Relaxed structures: Fm-3m TiC(100) on R-3m SrCN2(01-12)

9 cells of TiC(100) on 4 of SrCN2(01-12), with [013] along [20-2-1]; the film is strained by +4.8% and −0.9% in the plane and −0.6% along its normal. The learned potential PET-MAD placed the film on the substrate, for up to three pairs of terminations. DFT then relaxed up to 6 Å on each side of the interface, with the rest of the substrate held and the rest of the film rigid, and the same atoms of each slab alone.

The interface (78 C, 48 N, 24 Sr and 54 Ti atoms), relaxed in r2SCAN+rVV10:
204
Lattice="3.9522 5.533 0 -11.8565 5.533 0 0 0 43.2" pbc="T T F"
N -3.95 2.302 6.842
N 0.002 2.302 6.842
N -7.903 7.835 6.842
N -3.95 7.835 6.842
C 0.003 1.136 7.195
Sr -5.925 3.843 7.239
Sr -1.973 3.843 7.239
Sr 1.979 3.843 7.239
C -7.902 6.669 7.195
C -3.949 6.669 7.195
C 0.003 6.669 7.195
Sr -5.925 9.376 7.239
N -7.901 5.491 7.579
N -3.949 5.491 7.579
N 0.003 5.491 7.579
N -7.901 11.024 7.579
N -5.929 3.756 9.803
N -1.977 3.756 9.803
N 1.975 3.756 9.803
N -5.929 9.289 9.803
Sr -7.904 5.396 10.239
Sr -3.952 5.396 10.239
Sr 0.001 5.396 10.239
Sr -7.904 10.929 10.239
C -1.977 2.625 10.278
C -9.882 8.158 10.278
C -5.929 8.158 10.278
C -1.977 8.158 10.278
N -1.977 1.496 10.758
N -9.881 7.029 10.758
N -5.929 7.029 10.758
N -1.977 7.029 10.758
N -7.904 5.188 12.872
N -3.952 5.188 12.872
N 0 5.188 12.872
N -7.904 10.721 12.872
Sr -1.976 1.298 13.38
C -7.904 4.065 13.38
C -3.952 4.065 13.38
C 0 4.065 13.38
Sr -9.88 6.832 13.38
Sr -5.928 6.832 13.38
Sr -1.976 6.832 13.38
C -7.904 9.598 13.38
N -3.952 2.942 13.889
N 0 2.942 13.889
N -7.904 8.475 13.889
N -3.952 8.475 13.889
N -1.976 1.066 15.99
N -9.88 6.599 15.99
N -5.928 6.599 15.99
N -1.976 6.599 15.99
Sr -3.952 2.71 16.498
Sr 0 2.71 16.498
C -9.88 5.476 16.498
C -5.928 5.476 16.498
C -1.976 5.477 16.498
C 1.976 5.477 16.498
Sr -7.904 8.243 16.498
Sr -3.952 8.243 16.498
N -5.928 4.354 17.007
N -1.976 4.354 17.007
N 1.976 4.354 17.007
N -5.928 9.887 17.007
N -0.019 2.429 19.101
N -3.972 2.522 19.144
N -7.936 8.021 19.084
N -3.89 8.111 19.116
C -0.073 1.305 19.601
Sr -1.939 4.104 19.64
Sr 1.927 4.052 19.62
Sr -5.887 4.305 19.595
C -7.98 6.89 19.567
C 0.008 6.921 19.616
C -3.815 6.974 19.574
Sr -5.966 9.641 19.59
N -8.024 5.763 20.047
N -3.748 5.837 20.039
N -0.12 0.184 20.101
N 0.039 5.785 20.095
N -5.81 4.173 22.147
N -5.947 7.157 22.225
C -5.959 8.374 22.237
N -5.969 9.611 22.196
N -1.913 4.085 22.344
N 1.828 3.765 22.357
Sr -7.978 5.668 22.634
Sr -3.804 5.908 22.617
C -5.606 3.112 22.717
Sr 3.801 5.437 22.689
Sr 0.113 5.726 22.707
C 1.718 2.633 22.827
C -1.894 2.945 22.798
N -1.877 1.799 23.25
N -10.214 7.034 23.297
N -1.469 7.581 23.31
Ti -1.854 1.709 25.514
C 3.454 5.388 25.519
C 0.317 5.97 25.536
Ti -1.039 7.839 25.534
C -0.098 2.978 25.593
C -3.225 3.567 25.584
C -6.284 4.183 25.624
C -9.272 4.792 25.597
Ti -10.557 6.645 25.572
C -2.81 6.585 25.623
C -8.807 7.869 25.648
Ti 1.661 4.169 25.705
Ti -1.445 4.748 25.73
C -5.802 7.237 25.653
Ti -4.076 8.476 25.75
Ti -7.1 9.075 25.729
Ti -4.511 5.38 25.797
Ti -7.522 6.003 25.816
C -1.859 1.698 27.71
Ti -0.104 2.913 27.745
C 1.664 4.174 27.737
Ti 3.417 5.426 27.748
Ti 0.342 6.025 27.743
C -10.636 6.635 27.732
C -0.982 7.833 27.733
Ti -3.181 3.505 27.763
Ti -6.239 4.133 27.815
Ti -9.336 4.799 27.806
C -1.423 4.77 27.75
C -4.496 5.376 27.799
C -7.561 6.013 27.807
Ti -2.718 6.618 27.788
Ti -5.802 7.246 27.836
Ti -8.892 7.865 27.79
C -4.05 8.463 27.781
C -7.117 9.101 27.768
Ti -1.855 1.701 29.9
Ti -4.922 2.304 29.911
C -0.102 2.938 29.891
C -3.172 3.539 29.895
C -6.247 4.156 29.912
Ti 1.651 4.173 29.902
C -9.324 4.787 29.908
Ti -1.409 4.766 29.904
Ti -4.477 5.381 29.922
C 3.412 5.403 29.888
Ti -7.568 6.009 29.931
C 0.342 6.003 29.887
Ti -10.647 6.634 29.908
C -2.732 6.614 29.906
C -5.808 7.241 29.916
C -8.886 7.864 29.904
Ti -4.048 8.466 29.929
Ti -7.137 9.095 29.916
C -1.856 1.702 32.06
C -4.93 2.317 32.06
Ti -0.1 2.937 32.053
Ti -3.174 3.551 32.053
Ti -6.248 4.166 32.053
C 1.657 4.161 32.06
Ti -9.322 4.781 32.053
C -1.416 4.776 32.06
C -4.49 5.391 32.06
Ti 3.413 5.396 32.053
C -7.564 6.005 32.06
Ti 0.339 6.01 32.053
C -10.638 6.62 32.06
Ti -2.735 6.625 32.053
Ti -5.809 7.24 32.053
Ti -8.883 7.855 32.053
C -4.051 8.465 32.06
C -7.125 9.079 32.06
Ti -1.857 1.705 34.185
Ti -4.93 2.32 34.185
C -0.101 2.933 34.2
C -3.175 3.548 34.2
C -6.249 4.163 34.2
Ti 1.657 4.164 34.185
C -9.323 4.777 34.2
Ti -1.417 4.779 34.185
Ti -4.491 5.394 34.185
C 3.412 5.392 34.2
Ti -7.565 6.009 34.185
C 0.338 6.007 34.2
Ti -10.639 6.623 34.185
C -2.736 6.622 34.2
C -5.81 7.237 34.2
C -8.884 7.851 34.2
Ti -4.052 8.468 34.185
Ti -7.126 9.083 34.185
Ti -0.1 2.934 36.258
Ti -3.174 3.549 36.258
Ti -6.248 4.164 36.258
Ti -9.322 4.778 36.258
Ti 3.413 5.393 36.258
Ti 0.339 6.008 36.258
Ti -2.735 6.623 36.258
Ti -5.809 7.237 36.258
Ti -8.883 7.852 36.258
C -1.857 1.704 36.352
C -4.931 2.319 36.352
C 1.656 4.163 36.352
C -1.418 4.778 36.352
C -4.492 5.393 36.352
C -7.566 6.007 36.352
C -10.64 6.622 36.352
C -4.053 8.466 36.352
C -7.127 9.081 36.352

The strained slab of Fm-3m TiC(100) alone (54 C and 54 Ti atoms), relaxed in r2SCAN+rVV10:
108
Lattice="3.9522 5.533 0 -11.8565 5.533 0 0 0 24" pbc="T T F"
C -0.104 2.942 6.627
C -3.178 3.556 6.627
C -6.252 4.171 6.627
C -9.326 4.786 6.627
C 3.409 5.401 6.627
C 0.335 6.015 6.627
C -2.739 6.63 6.627
C -5.813 7.245 6.627
C -8.887 7.86 6.627
Ti -1.86 1.712 6.725
Ti -4.934 2.326 6.725
Ti 1.653 4.171 6.725
Ti -1.421 4.785 6.725
Ti -4.495 5.4 6.725
Ti -7.569 6.015 6.725
Ti -10.643 6.63 6.725
Ti -4.056 8.474 6.725
Ti -7.13 9.089 6.725
C -1.86 1.712 8.776
C -4.934 2.326 8.776
Ti -0.104 2.942 8.804
Ti -3.178 3.556 8.804
Ti -6.251 4.171 8.804
C 1.653 4.171 8.776
Ti -9.325 4.786 8.804
C -1.421 4.786 8.776
C -4.495 5.4 8.776
Ti 3.409 5.401 8.804
C -7.569 6.015 8.776
Ti 0.336 6.016 8.804
C -10.643 6.63 8.776
Ti -2.738 6.63 8.804
Ti -5.812 7.245 8.804
Ti -8.886 7.86 8.804
C -4.056 8.474 8.776
C -7.13 9.089 8.776
Ti -1.86 1.712 10.933
Ti -4.934 2.326 10.933
C -0.104 2.941 10.917
C -3.178 3.556 10.917
C -6.251 4.171 10.917
Ti 1.653 4.171 10.933
C -9.325 4.786 10.917
Ti -1.421 4.786 10.933
Ti -4.495 5.4 10.933
C 3.409 5.401 10.917
Ti -7.568 6.015 10.933
C 0.336 6.015 10.917
Ti -10.642 6.63 10.933
C -2.738 6.63 10.917
C -5.812 7.245 10.917
C -8.886 7.86 10.917
Ti -4.056 8.474 10.933
Ti -7.129 9.089 10.933
C -1.859 1.709 13.078
C -4.933 2.324 13.078
Ti -0.104 2.943 13.07
Ti -3.178 3.558 13.07
Ti -6.252 4.173 13.07
C 1.654 4.168 13.078
Ti -9.325 4.788 13.07
C -1.42 4.783 13.078
C -4.494 5.398 13.078
Ti 3.409 5.403 13.07
C -7.568 6.012 13.078
Ti 0.335 6.017 13.07
C -10.642 6.627 13.078
Ti -2.739 6.632 13.07
Ti -5.812 7.247 13.07
Ti -8.886 7.862 13.07
C -4.055 8.472 13.078
C -7.129 9.086 13.078
Ti -1.86 1.712 15.202
Ti -4.934 2.327 15.202
C -0.104 2.94 15.217
C -3.178 3.555 15.217
C -6.252 4.17 15.217
Ti 1.653 4.171 15.202
C -9.326 4.784 15.217
Ti -1.421 4.786 15.202
Ti -4.495 5.401 15.202
C 3.409 5.399 15.217
Ti -7.569 6.016 15.202
C 0.335 6.014 15.217
Ti -10.642 6.63 15.202
C -2.739 6.629 15.217
C -5.813 7.244 15.217
C -8.887 7.858 15.217
Ti -4.055 8.475 15.202
Ti -7.129 9.089 15.202
Ti -0.104 2.941 17.276
Ti -3.178 3.556 17.276
Ti -6.252 4.17 17.276
Ti -9.325 4.785 17.276
Ti 3.409 5.4 17.276
Ti 0.335 6.015 17.276
Ti -2.738 6.63 17.276
Ti -5.812 7.244 17.276
Ti -8.886 7.859 17.276
C -1.86 1.711 17.37
C -4.934 2.325 17.37
C 1.653 4.17 17.37
C -1.421 4.785 17.37
C -4.495 5.399 17.37
C -7.569 6.014 17.37
C -10.643 6.629 17.37
C -4.056 8.473 17.37
C -7.13 9.088 17.37
